Relaxed structures: Fm-3m HfO2(111) on Pmmm KAuO2(011)

4 cells of HfO2(111) on 2 of KAuO2(011), with [1-21] along [100]; the film is strained by −1.9% and −4.7% in the plane and +4.3% along its normal. The learned potential PET-MAD placed the film on the substrate, for up to three pairs of terminations. DFT then relaxed up to 6 Å on each side of the interface, with the rest of the substrate held and the rest of the film rigid, and the same atoms of each slab alone.

The interface (16 Au, 28 Hf, 16 K and 88 O atoms), relaxed in r2SCAN+rVV10:
148
Lattice="6.0499 0 0 0 6.7893 0 0 0 57.6" pbc="T T F"
O 1.517 1.448 6.727
O 4.542 1.448 6.727
Au 0.005 2.677 7.189
Au 3.03 2.677 7.189
K 0.009 6.139 7.286
K 3.034 6.139 7.286
O 1.515 3.921 7.686
O 4.54 3.921 7.686
O 1.514 6.396 9.624
O 4.539 6.396 9.624
K 0.003 4.159 10.206
K 3.028 4.159 10.206
Au 0.002 0.763 10.278
Au 3.027 0.763 10.278
O 1.514 1.93 10.909
O 4.538 1.93 10.909
O 1.512 4.585 12.546
O 4.537 4.585 12.546
K 0 2.333 13.239
K 3.025 2.333 13.239
Au 0 5.727 13.239
Au 3.025 5.727 13.239
O 1.512 0.08 13.931
O 4.537 0.08 13.931
O 1.512 2.761 15.556
O 4.537 2.761 15.556
K 0 0.508 16.248
K 3.025 0.508 16.248
Au 0 3.903 16.248
Au 3.025 3.903 16.248
O 1.512 5.045 16.94
O 4.537 5.045 16.94
O 1.512 0.937 18.566
O 4.537 0.937 18.566
Au 0 2.079 19.258
Au 3.025 2.079 19.258
K 0 5.473 19.258
K 3.025 5.473 19.258
O 1.512 3.22 19.95
O 4.537 3.22 19.95
O 1.512 5.902 21.575
O 4.537 5.902 21.575
Au 0 0.254 22.268
Au 3.025 0.254 22.268
K 0 3.649 22.268
K 3.025 3.649 22.268
O 1.512 1.396 22.96
O 4.537 1.396 22.96
O 4.539 4.046 24.646
O 1.514 4.104 24.55
K 3.027 1.811 25.269
K 6.038 1.805 25.251
Au 0.004 5.216 25.281
Au 3.025 5.217 25.277
O 1.516 6.397 25.892
O 4.538 6.324 26.018
O 1.472 2.295 27.449
O 4.486 2.11 27.805
Au 2.968 3.364 28.247
Au 6.011 3.382 28.206
K 0.011 0.007 28.306
K 3.016 6.735 28.308
O 1.462 4.647 28.52
O 4.494 4.393 29.135
O 5.843 2.381 30.846
O 5.841 6.039 30.841
O 2.633 0.789 30.994
O 2.529 4.195 30.981
Hf 4.708 4.214 31.303
Hf 4.727 0.816 31.926
Hf 1.674 2.516 31.866
Hf 1.671 5.866 31.878
O 3.828 2.627 32.464
O 3.831 5.774 32.468
O 0.449 4.203 32.581
O 0.619 0.804 32.73
O 4.58 0.807 34.043
O 1.796 2.563 33.976
O 1.798 5.838 33.981
O 4.684 4.2 34.331
Hf 0.653 4.2 34.813
Hf 0.726 0.807 34.865
Hf 3.714 2.538 34.884
Hf 3.716 5.864 34.885
O 5.789 2.441 35.605
O 5.788 5.96 35.604
O 2.639 0.806 35.671
O 2.609 4.2 35.704
O 0.714 0.806 37.122
O 3.739 2.504 37.122
O 0.714 4.201 37.122
O 3.739 5.898 37.122
Hf 2.72 0.806 37.909
Hf 5.745 2.503 37.909
Hf 2.72 4.201 37.909
Hf 5.745 5.898 37.909
O 4.725 0.806 38.694
O 1.7 2.503 38.694
O 4.725 4.201 38.694
O 1.7 5.898 38.694
O 2.731 0.806 40.156
O 5.756 2.504 40.156
O 2.731 4.201 40.156
O 5.756 5.898 40.156
Hf 4.737 0.806 40.944
Hf 1.712 2.503 40.944
Hf 4.737 4.201 40.944
Hf 1.712 5.898 40.944
O 0.692 0.806 41.729
O 3.717 2.503 41.729
O 0.692 4.201 41.729
O 3.717 5.898 41.729
O 4.748 0.806 43.191
O 1.723 2.504 43.191
O 4.748 4.201 43.191
O 1.723 5.898 43.191
Hf 0.703 0.806 43.979
Hf 3.728 2.503 43.979
Hf 0.703 4.201 43.979
Hf 3.728 5.898 43.979
O 2.708 0.806 44.763
O 5.734 2.503 44.763
O 2.708 4.201 44.763
O 5.734 5.898 44.763
O 0.738 0.805 46.236
O 3.763 2.503 46.236
O 0.738 4.2 46.236
O 3.763 5.897 46.236
Hf 2.748 0.804 47.024
Hf 5.773 2.501 47.024
Hf 2.748 4.199 47.024
Hf 5.773 5.896 47.024
O 4.758 0.805 47.816
O 1.733 2.502 47.816
O 4.758 4.2 47.816
O 1.733 5.897 47.816
O 2.788 0.806 49.235
O 5.812 2.503 49.235
O 2.788 4.2 49.235
O 5.812 5.898 49.235
Hf 4.774 0.805 50.02
Hf 1.749 2.502 50.02
Hf 4.774 4.2 50.02
Hf 1.749 5.897 50.02
O 0.772 0.807 50.884
O 3.797 2.504 50.884
O 0.772 4.201 50.884
O 3.797 5.899 50.884

The strained slab of Fm-3m HfO2(111) alone (28 Hf and 56 O atoms), relaxed in r2SCAN+rVV10:
84
Lattice="6.0499 0 0 0 6.7893 0 0 0 33.6" pbc="T T F"
O 2.649 0.812 6.853
O 5.676 2.51 6.852
O 2.649 4.207 6.853
O 5.677 5.904 6.852
Hf 4.696 0.812 7.712
Hf 1.671 2.509 7.711
Hf 4.697 4.206 7.712
Hf 1.671 5.904 7.711
O 0.634 0.812 8.5
O 3.661 2.51 8.498
O 0.633 4.207 8.5
O 3.661 5.904 8.498
O 4.713 0.812 9.922
O 1.69 2.509 9.921
O 4.713 4.206 9.923
O 1.69 5.904 9.921
Hf 0.673 0.812 10.715
Hf 3.697 2.509 10.716
Hf 0.673 4.206 10.715
Hf 3.697 5.904 10.715
O 2.684 0.812 11.507
O 5.71 2.509 11.507
O 2.684 4.207 11.508
O 5.71 5.904 11.507
O 0.713 0.812 12.979
O 3.737 2.51 12.979
O 0.713 4.207 12.979
O 3.737 5.904 12.979
Hf 2.718 0.812 13.767
Hf 5.743 2.509 13.767
Hf 2.718 4.206 13.767
Hf 5.743 5.904 13.767
O 4.723 0.812 14.552
O 1.698 2.509 14.552
O 4.723 4.206 14.552
O 1.698 5.904 14.552
O 2.729 0.812 16.014
O 5.754 2.51 16.014
O 2.729 4.207 16.014
O 5.754 5.904 16.014
Hf 4.735 0.812 16.802
Hf 1.71 2.509 16.802
Hf 4.735 4.206 16.802
Hf 1.71 5.904 16.802
O 0.69 0.812 17.586
O 3.715 2.509 17.586
O 0.69 4.206 17.586
O 3.715 5.904 17.586
O 4.746 0.812 19.049
O 1.721 2.51 19.049
O 4.746 4.207 19.049
O 1.721 5.904 19.049
Hf 0.701 0.812 19.836
Hf 3.726 2.509 19.836
Hf 0.701 4.206 19.836
Hf 3.726 5.904 19.836
O 2.707 0.812 20.621
O 5.732 2.509 20.621
O 2.707 4.206 20.621
O 5.732 5.904 20.621
O 0.737 0.811 22.093
O 3.761 2.509 22.093
O 0.737 4.206 22.093
O 3.761 5.903 22.093
Hf 2.747 0.81 22.881
Hf 5.771 2.507 22.881
Hf 2.747 4.204 22.881
Hf 5.771 5.902 22.881
O 4.757 0.811 23.673
O 1.732 2.508 23.673
O 4.757 4.205 23.673
O 1.732 5.903 23.673
O 2.786 0.811 25.093
O 5.811 2.509 25.093
O 2.786 4.206 25.093
O 5.811 5.903 25.093
Hf 4.772 0.811 25.877
Hf 1.747 2.508 25.877
Hf 4.772 4.205 25.877
Hf 1.747 5.903 25.877
O 0.77 0.812 26.742
O 3.795 2.51 26.742
O 0.77 4.207 26.742
O 3.795 5.904 26.742
